Relaxed surfaces of GeTi3O8 (P-4m2)

Miller indices refer to the conventional cell with roughly a = 3.7 Å, c = 9.4 Å. A slab's termination, or an adsorbate's site, needn't be the most stable one. Unless it was free, the lattice is the bulk crystal's, which may come from another functional.

A (101) slab (3 Ge, 24 O and 9 Ti atoms), relaxed in r2SCAN+rVV10 with the first 12 atoms held:
36
Lattice="3.7326 0 0 0 10.2923 0 0 0 23.9843" pbc="T T F"
O 1.866 0.582 10.829
O 0 5.837 10.871
Ti 1.866 2.439 11.551
Ge 0 7.585 11.551
O 0 2.841 11.708
O 1.866 7.931 11.686
O 0 9.333 12.231
O 1.866 4.296 12.274
Ti 0 4.708 12.434
Ti 1.866 9.785 12.407
O 1.866 1.36 13.134
O 0 6.562 13.156
O 1.866 2.057 7.345
O 0 7.305 7.436
O 0 4.246 7.891
Ti 1.866 3.725 8.11
O 1.866 9.345 8.066
Ge 0 8.883 8.26
O 0 0.394 8.682
Ti 1.866 0.933 8.803
O 1.866 5.617 8.805
Ti 0 6.094 8.838
O 1.866 2.79 9.648
O 0 7.939 9.753
O 0 4.416 14.31
O 1.866 9.489 14.29
Ge 0 6.245 15.069
Ti 1.866 1.094 15.181
O 0 1.519 15.19
O 1.866 6.588 15.175
Ti 1.866 8.555 15.8
Ti 0 3.513 15.911
O 0 7.974 15.892
O 1.866 2.917 16.098
O 0 5.147 16.602
O 1.866 10.175 16.619

A (112) slab (5 Ge, 40 O and 15 Ti atoms), relaxed in r2SCAN+rVV10:
60
Lattice="5.2787 0 0 0 10.9483 0 0 0 25.9036" pbc="T T F"
O 2.58 2.762 7.334
O 2.444 8.097 7.324
O 1.283 5.405 7.354
O 1.702 10.908 7.465
Ti 2.429 4.254 8.315
Ti 1.432 6.898 8.326
Ge 2.332 9.536 8.311
Ti 1.576 1.56 8.382
O 1.007 8.782 9.244
O 1.223 3.45 9.318
O 2.725 6.113 9.28
O 3.691 9.694 9.407
O 2.675 1.112 9.615
O 0.007 1.3 9.567
O 3.921 3.996 9.665
O 0.052 6.697 9.76
Ti 4.017 0.239 10.531
Ti 4 5.642 10.645
Ti 5.229 2.959 10.659
Ge 0.111 8.286 10.753
O 0.017 9.985 11.466
O 3.992 7.469 11.603
O 4.097 1.91 11.68
O 5.251 4.661 11.675
O 1.408 2.7 11.967
O 2.651 5.497 12.036
O 1.42 8.074 11.97
O 2.679 10.861 11.977
Ti 1.38 9.881 12.906
Ti 2.673 1.656 12.952
Ti 1.38 4.38 12.998
Ge 2.711 7.131 12.952
O 1.408 0.613 13.936
O 2.679 3.4 13.927
O 1.42 6.187 13.934
O 2.651 8.764 13.868
O 4.097 1.402 14.224
O 5.251 9.6 14.229
O 3.992 6.792 14.3
O 0.017 4.276 14.437
Ti 5.229 0.354 15.245
Ge 0.111 5.975 15.151
Ti 4 8.619 15.259
Ti 4.017 3.074 15.373
O 0.052 7.564 16.143
O 3.921 10.265 16.239
O 0.007 2.013 16.337
O 2.675 2.201 16.289
O 3.691 4.567 16.496
O 2.725 8.148 16.624
O 1.223 10.811 16.586
O 1.007 5.479 16.66
Ti 1.576 1.753 17.521
Ge 2.332 4.725 17.593
Ti 1.432 7.363 17.578
Ti 2.429 10.007 17.589
O 1.702 3.353 18.439
O 1.283 8.856 18.55
O 2.58 0.55 18.569
O 2.444 6.164 18.58

A (100) slab (3 Ge, 24 O and 9 Ti atoms), relaxed in r2SCAN+rVV10 with the first 12 atoms held:
36
Lattice="3.7326 0 0 0 9.5916 0 0 0 24.0316" pbc="T T F"
Ge 0 0 11.083
O 1.866 0.371 11.083
O 0 1.876 11.083
Ti 1.866 2.361 11.083
O 1.866 4.364 11.083
O 0 7.716 11.083
O 1.866 2.803 12.949
Ti 1.866 4.796 12.949
O 0 5.227 12.949
O 1.866 6.789 12.949
Ti 0 7.231 12.949
O 0 9.22 12.949
O 1.866 0.389 7.144
O 0 1.898 7.166
O 1.866 4.23 7.281
O 0 7.85 7.348
Ti 1.866 2.465 7.447
Ge 0 0.036 7.495
Ti 1.866 4.818 9.129
O 0 5.211 9.119
Ti 0 7.253 9.094
O 1.866 2.723 9.203
O 1.866 6.771 9.179
O 0 9.31 9.256
Ge 0 0.021 14.82
O 1.866 0.399 14.829
O 1.866 4.475 14.829
O 0 7.626 14.799
O 0 1.908 14.891
Ti 1.866 2.406 14.96
Ti 1.866 4.794 16.606
Ti 0 7.399 16.635
O 1.866 2.991 16.737
O 0 9.17 16.652
O 0 5.23 16.898
O 1.866 6.918 16.977

A (201) slab (6 Ge, 48 O and 18 Ti atoms), relaxed in r2SCAN+rVV10 with the first 30 atoms held:
72
Lattice="3.7326 0 0 0 19.543 0 0 0 25.9791" pbc="T T F"
O 1.866 15.722 10.837
Ti 0 16.156 10.921
O 0 6.861 11.014
O 0 18.109 11.301
Ge 0 8.702 11.372
O 1.866 9.067 11.443
O 0 10.543 11.73
Ti 1.866 11.02 11.823
O 1.866 1.682 11.908
O 1.866 12.986 12.206
Ti 1.866 3.638 12.288
O 0 4.062 12.371
O 1.866 5.594 12.669
Ti 0 6.028 12.753
O 0 16.276 12.846
O 0 7.981 13.133
Ge 0 18.117 13.204
O 1.866 18.482 13.275
O 0 0.415 13.562
Ti 1.866 0.892 13.655
O 1.866 11.097 13.739
O 1.866 2.858 14.038
Ti 1.866 13.053 14.12
O 0 13.477 14.203
O 1.866 15.009 14.501
Ti 0 15.443 14.585
O 0 6.148 14.678
Ge 0 7.989 15.036
O 0 17.396 14.965
O 1.866 8.354 15.107
O 0 7.707 7.358
O 1.866 9.838 7.581
Ge 0 9.423 7.861
O 0 11.314 7.895
O 1.866 2.504 8.224
Ti 1.866 11.819 8.276
O 0 4.766 8.379
O 1.866 13.586 8.455
Ti 1.866 4.285 8.689
Ti 0 6.769 8.946
O 1.866 6.285 9.007
O 0 17.014 9.22
O 1.866 19.195 9.38
O 0 8.762 9.521
Ge 0 18.732 9.645
O 0 1.057 9.817
Ti 1.866 1.624 9.839
O 1.866 11.733 10.048
O 1.866 3.63 10.359
Ti 1.866 13.813 10.371
O 0 14.16 10.481
O 0 9.828 15.466
O 1.866 0.937 15.559
Ti 1.866 10.303 15.619
O 1.866 12.371 15.902
O 0 3.397 16.022
Ti 1.866 2.974 16.098
Ti 0 5.499 16.428
O 0 15.471 16.476
O 1.866 4.93 16.699
O 0 7.216 16.794
Ge 0 17.418 16.917
O 1.866 17.778 16.945
Ti 1.866 0.287 17.209
O 0 19.27 17.407
O 1.866 10.535 17.478
O 1.866 2.029 17.725
Ti 1.866 12.326 17.704
O 0 12.705 18.082
Ti 0 14.875 18.223
O 1.866 14.347 18.464
O 0 16.612 18.613

A (100) slab (6 Ge, 48 O and 18 Ti atoms), relaxed in r2SCAN+rVV10 with the first 36 atoms held:
72
Lattice="3.7326 0 0 0 19.1833 0 0 0 25.8979" pbc="T T F"
O 1.866 2.803 11.083
Ti 1.866 4.796 11.083
O 0 5.227 11.083
O 1.866 6.789 11.083
Ti 0 7.231 11.083
O 0 9.22 11.083
O 1.866 12.395 11.083
Ti 1.866 14.387 11.083
O 0 14.819 11.083
O 1.866 16.38 11.083
Ti 0 16.822 11.083
O 0 18.812 11.083
Ge 0 0 12.949
O 1.866 0.371 12.949
O 0 1.876 12.949
Ti 1.866 2.361 12.949
O 1.866 4.364 12.949
O 0 7.716 12.949
Ge 0 9.592 12.949
O 1.866 9.963 12.949
O 0 11.467 12.949
Ti 1.866 11.953 12.949
O 1.866 13.956 12.949
O 0 17.308 12.949
O 1.866 2.803 14.815
Ti 1.866 4.796 14.815
O 0 5.227 14.815
O 1.866 6.789 14.815
Ti 0 7.231 14.815
O 0 9.22 14.815
O 1.866 12.395 14.815
Ti 1.866 14.387 14.815
O 0 14.819 14.815
O 1.866 16.38 14.815
Ti 0 16.822 14.815
O 0 18.812 14.815
O 0 5.195 7.115
O 1.866 6.879 7.09
O 1.866 2.96 7.297
Ti 1.866 4.791 7.427
Ti 0 7.382 7.422
O 0 9.151 7.358
O 1.866 0.358 8.987
Ti 1.866 2.372 9.043
O 0 11.548 9.027
O 0 1.813 9.139
O 1.866 4.459 9.196
O 0 7.606 9.234
Ge 0 9.65 9.179
O 1.866 9.977 9.212
O 1.866 13.854 9.186
O 0 17.357 9.237
Ti 1.866 12.096 9.306
Ge 0 19.117 9.34
Ti 1.866 2.505 16.592
Ge 0 9.525 16.558
Ge 0 0.058 16.719
O 1.866 0.385 16.686
O 1.866 4.262 16.712
O 0 7.765 16.661
O 1.866 14.051 16.702
O 0 17.197 16.664
O 0 11.405 16.759
O 0 1.956 16.871
O 1.866 9.95 16.911
Ti 1.866 11.963 16.855
Ti 1.866 14.383 18.471
Ti 0 16.974 18.476
O 0 18.743 18.54
O 1.866 12.552 18.601
O 0 14.787 18.783
O 1.866 16.471 18.808
